Relaxed structures from a DFT study of C on O's site next to N on O's site in HfZrO4 (Pc)

They can include metastable forms and reference structures, such as a clean host or a free molecule. Learned potentials proposed many of the starting structures, and made any amorphous part.

A periodic cell (CHf52NO206Zr52, net moment 1 μB), relaxed in r2SCAN:
312
Lattice="-5.2655 -15.1533 0 0.046 5.0511 -15.2341 15.7811 0 5.078" pbc="T T T"
O -3.807 -10.29 -13.973
O -1.168 -4.859 -13.956
O 1.458 -0.195 -13.971
O -1.175 0.184 -13.97
O 0.73 -7.936 -13.408
O -1.903 -7.22 -13.409
O 0.726 -2.889 -13.41
O -1.918 -2.169 -13.4
O 0.722 2.156 -13.41
O 3.352 2.886 -13.412
Zr -2.748 -8.925 -12.697
Zr 2.522 -8.915 -12.689
Zr -0.117 -6.231 -12.691
Zr 2.518 -3.87 -12.69
Zr -0.127 -1.189 -12.695
Zr 5.153 -1.187 -12.702
Zr 2.509 1.175 -12.696
Zr 5.147 3.873 -12.693
O 9.168 0.193 -11.491
O -3.995 -10.317 -11.431
O 1.264 -10.296 -11.415
O -1.367 -9.919 -11.417
O 3.894 -9.915 -11.411
O 1.262 -5.243 -11.412
O 6.527 -5.232 -11.402
O -1.375 -4.869 -11.405
O 3.895 -4.859 -11.409
O 1.257 -0.198 -11.418
O 6.537 -0.194 -11.436
O 3.898 0.186 -11.422
O 11.788 4.866 -11.411
O -3.315 -7.925 -10.879
O 1.955 -7.917 -10.86
O 7.213 -7.905 -10.851
O -0.675 -7.249 -10.865
O 4.585 -7.241 -10.862
O 1.949 -2.863 -10.864
O 7.213 -2.853 -10.859
O -0.697 -2.201 -10.868
O 4.589 -2.189 -10.861
O 9.845 -2.19 -10.891
O 1.952 2.169 -10.857
O 7.223 2.176 -10.875
O 12.474 2.187 -10.875
O 4.59 2.853 -10.867
O 9.853 2.86 -10.864
Hf -2.414 -11.301 -10.169
Hf 0.217 -8.935 -10.159
Hf 5.471 -8.929 -10.151
Hf -2.415 -6.241 -10.156
Hf 2.849 -6.227 -10.153
Hf 0.213 -3.879 -10.156
Hf 2.845 -1.175 -10.165
Hf 8.121 -1.171 -10.178
Hf 13.357 -1.178 -10.155
Hf 0.203 1.164 -10.158
Hf 5.483 1.162 -10.172
Hf 10.741 1.164 -10.173
Hf 8.109 3.864 -10.163
Hf 13.364 3.876 -10.158
Hf 10.73 -8.926 -10.149
Hf 8.102 -6.222 -10.13
Hf 5.483 -3.873 -10.141
Hf 10.725 -3.87 -10.13
O -3.8 -10.368 -8.902
O 1.461 -10.302 -8.892
O 6.72 -10.294 -8.886
O -1.167 -9.929 -8.894
O 4.09 -9.918 -8.888
O 9.344 -9.913 -8.888
O 1.468 -5.242 -8.888
O 6.731 -5.233 -8.874
O 11.982 -5.24 -8.861
O -1.145 -4.873 -8.884
O 4.096 -4.865 -8.887
O 1.456 -0.199 -8.894
O 6.721 -0.199 -8.908
O 11.974 -0.194 -8.895
O 4.088 0.189 -8.899
O 9.348 0.181 -8.92
O 9.356 -4.856 -8.804
O 3.352 -2.17 -8.353
O 0.72 -7.947 -8.339
O 5.981 -7.939 -8.328
O 11.24 -7.932 -8.328
O -1.91 -7.238 -8.337
O 3.351 -7.222 -8.336
O 8.612 -7.219 -8.322
O 0.718 -2.885 -8.335
O 5.994 -2.896 -8.308
O 11.241 -2.879 -8.321
O 8.609 -2.172 -8.329
O 0.707 2.142 -8.322
O 5.985 2.157 -8.346
O 11.242 2.16 -8.344
O 3.359 2.875 -8.334
O 8.616 2.88 -8.339
O 13.873 2.877 -8.343
Zr -0.117 -11.298 -7.615
Zr 5.137 -11.288 -7.615
Zr -2.735 -8.974 -7.643
Zr 2.508 -8.926 -7.618
Zr 7.766 -8.918 -7.608
Zr 10.399 -6.253 -7.556
Zr -0.117 -6.245 -7.615
Zr 5.143 -6.234 -7.609
Zr 2.502 -3.865 -7.62
Zr 7.774 -3.877 -7.554
Zr 13.011 -3.868 -7.581
Zr -0.123 -1.175 -7.617
Zr 5.132 -1.183 -7.624
Zr 10.385 -1.193 -7.6
Zr 2.505 1.179 -7.621
Zr 7.767 1.175 -7.63
Zr 13.026 1.173 -7.622
Zr 15.655 3.857 -7.623
O 9.146 0.19 -6.35
O -3.999 -10.296 -6.333
O 1.25 -10.296 -6.336
O 6.507 -10.283 -6.332
O -1.377 -9.915 -6.327
O 3.878 -9.913 -6.334
O 9.136 -9.935 -6.341
O 1.253 -5.245 -6.336
O 6.497 -5.232 -6.338
O 11.762 -5.248 -6.291
O -1.348 -4.856 -6.332
O 3.868 -4.867 -6.341
O 1.252 -0.186 -6.337
O 6.512 -0.188 -6.348
O 11.775 -0.196 -6.338
O 3.883 0.196 -6.343
O 14.405 0.184 -6.337
O 9.13 -4.869 -6.145
O -3.387 -7.857 -5.875
O -3.33 -12.964 -5.78
O -0.699 -12.285 -5.783
O 1.926 -7.915 -5.789
O 7.198 -7.9 -5.767
O 9.822 -7.282 -5.778
O -0.705 -7.25 -5.782
O 4.559 -7.238 -5.777
O 1.926 -2.861 -5.785
O -0.693 -2.176 -5.783
O 4.532 -2.188 -5.814
O 7.197 2.193 -5.795
O 12.462 2.189 -5.795
O 9.83 2.865 -5.783
O 15.097 2.851 -5.786
O 7.18 -2.853 -5.745
O 12.437 -2.878 -5.738
O 9.822 -2.199 -5.738
Hf -2.434 -11.281 -5.07
Hf 2.824 -11.275 -5.078
Hf 8.088 -11.285 -5.074
Hf 10.727 -8.975 -5.104
Hf 0.196 -8.936 -5.074
Hf 5.453 -8.924 -5.074
Hf -2.416 -6.224 -5.075
Hf 2.809 -6.225 -5.08
Hf 0.194 -3.873 -5.08
Hf 5.414 -3.884 -5.113
Hf 2.809 -1.164 -5.084
Hf 8.085 -1.155 -5.073
Hf 13.348 -1.177 -5.078
Hf 0.192 1.181 -5.08
Hf 5.459 1.177 -5.089
Hf 10.726 1.179 -5.084
Hf 8.095 -6.272 -4.955
Hf 10.712 -3.899 -4.955
O -3.823 -10.283 -3.804
O 1.438 -10.288 -3.811
O 6.699 -10.297 -3.811
O -1.194 -9.908 -3.803
O 4.071 -9.903 -3.808
O 9.343 -9.946 -3.818
O 1.422 -5.241 -3.812
O 6.635 -5.233 -3.819
O 12.051 -5.24 -3.783
O -1.205 -4.859 -3.811
O 4.033 -4.844 -3.817
O 1.416 -0.178 -3.815
O 6.675 -0.16 -3.825
O 11.963 -0.182 -3.815
O 4.041 0.223 -3.822
O 9.326 0.241 -3.824
O 14.597 0.19 -3.815
O -4.576 -12.972 -3.255
O 0.691 -12.974 -3.261
O 8.598 -12.273 -3.251
O 11.276 -8.065 -3.322
O 0.695 -7.934 -3.256
O 5.977 -7.924 -3.259
O -1.941 -7.223 -3.258
O 3.323 -7.215 -3.257
O 0.677 -2.888 -3.252
O 5.831 -2.816 -3.317
O 13.883 -2.156 -3.265
O 11.232 2.174 -3.259
O -1.944 -12.256 -3.245
O 3.324 -12.25 -3.247
O 8.66 -7.289 -3.239
C 9.362 -4.776 -3.207
O 11.261 -2.849 -3.204
O 3.274 -2.123 -3.246
O 8.534 -2.034 -3.2
Zr 7.554 -3.726 -2.558
Zr -2.803 -13.956 -2.536
Zr -0.152 -11.281 -2.527
Zr 5.115 -11.281 -2.533
Zr 10.393 -11.298 -2.536
Zr -2.781 -8.917 -2.512
Zr 2.48 -8.922 -2.532
Zr 7.753 -8.941 -2.537
Zr -0.152 -6.232 -2.533
Zr 5.089 -6.229 -2.547
Zr 2.471 -3.854 -2.54
Zr 13.071 -3.856 -2.535
Zr -0.157 -1.178 -2.535
Zr 5.069 -1.12 -2.538
Zr 10.364 -1.149 -2.537
Zr 7.742 1.193 -2.542
Zr 13.013 1.183 -2.537
Zr 10.62 -6.404 -2.404
N 9.222 -4.85 -1.781
O 1.226 -10.286 -1.255
O 3.861 -9.905 -1.254
O 1.217 -5.237 -1.259
O 6.453 -5.208 -1.266
O -1.414 -4.864 -1.259
O 3.839 -4.859 -1.259
O 1.219 -0.182 -1.258
O 6.487 -0.177 -1.261
O 11.763 -0.175 -1.255
O 3.844 0.209 -1.255
O 9.13 0.224 -1.254
O 14.403 0.204 -1.259
O 6.496 -10.288 -1.249
O -1.409 -9.913 -1.244
O 9.143 -9.898 -1.245
O 11.865 -5.216 -1.225
O -3.361 -12.954 -0.701
O 1.913 -12.955 -0.704
O 7.187 -12.954 -0.701
O -0.721 -12.285 -0.696
O 4.554 -12.278 -0.699
O 9.82 -12.277 -0.694
O 1.907 -7.91 -0.707
O 7.18 -7.896 -0.712
O -0.726 -7.244 -0.704
O 4.544 -7.237 -0.704
O 1.904 -2.859 -0.7
O 12.485 -2.837 -0.702
O -0.722 -2.186 -0.702
O 4.533 -2.178 -0.713
O 9.82 -2.151 -0.69
O 9.827 -7.233 -0.612
O 7.165 -2.849 -0.632
Hf 8.069 -6.182 -0.121
Hf 10.754 -3.832 -0.062
Hf 0.174 -13.967 0.008
Hf 5.444 -13.967 0.005
Hf -2.466 -11.269 0.019
Hf 2.811 -11.272 0.005
Hf 8.075 -11.271 0.012
Hf 10.72 -8.957 0.024
Hf 0.169 -8.929 0.008
Hf 5.443 -8.922 0.005
Hf 2.797 -6.227 -0.001
Hf 0.164 -3.88 -0.001
Hf 5.404 -3.871 0.017
Hf 2.797 -1.172 0
Hf 8.077 -1.15 0.006
Hf 13.35 -1.147 0.008
O 9.292 -4.831 1.076
O 6.68 -5.256 1.23
O -1.214 -14.964 1.263
O 1.422 -10.292 1.268
O 6.698 -10.277 1.274
O 4.058 -9.908 1.268
O 9.325 -9.902 1.292
O 11.938 -5.243 1.26
O 4.038 -4.864 1.268
O 6.684 -0.187 1.268
O 11.951 -0.181 1.271
O 9.321 0.2 1.271
O 14.58 0.206 1.271
O 5.949 -12.977 1.826
O 3.317 -12.261 1.826
O 8.577 -12.257 1.832
O 5.941 -7.946 1.832
O 11.222 -7.936 1.828
O 3.312 -7.217 1.821
O 8.558 -7.176 1.795
O 5.921 -2.904 1.844
O 11.204 -2.889 1.798
O 13.837 -2.155 1.827
O 8.569 -2.147 1.835
Zr 7.731 -13.961 2.55
Zr 5.111 -11.271 2.549
Zr 7.745 -8.887 2.548
Zr 10.348 -6.218 2.468
Zr 7.722 -3.87 2.494
Zr 12.992 -3.873 2.534
Zr 10.367 -1.185 2.539
Zr 10.36 -11.282 2.567
O 11.734 -10.285 3.84
O 11.737 -5.253 3.804
O 14.372 0.192 3.824
O 9.105 -9.903 3.861
O 9.792 -12.289 4.38
O 12.427 -7.924 4.396
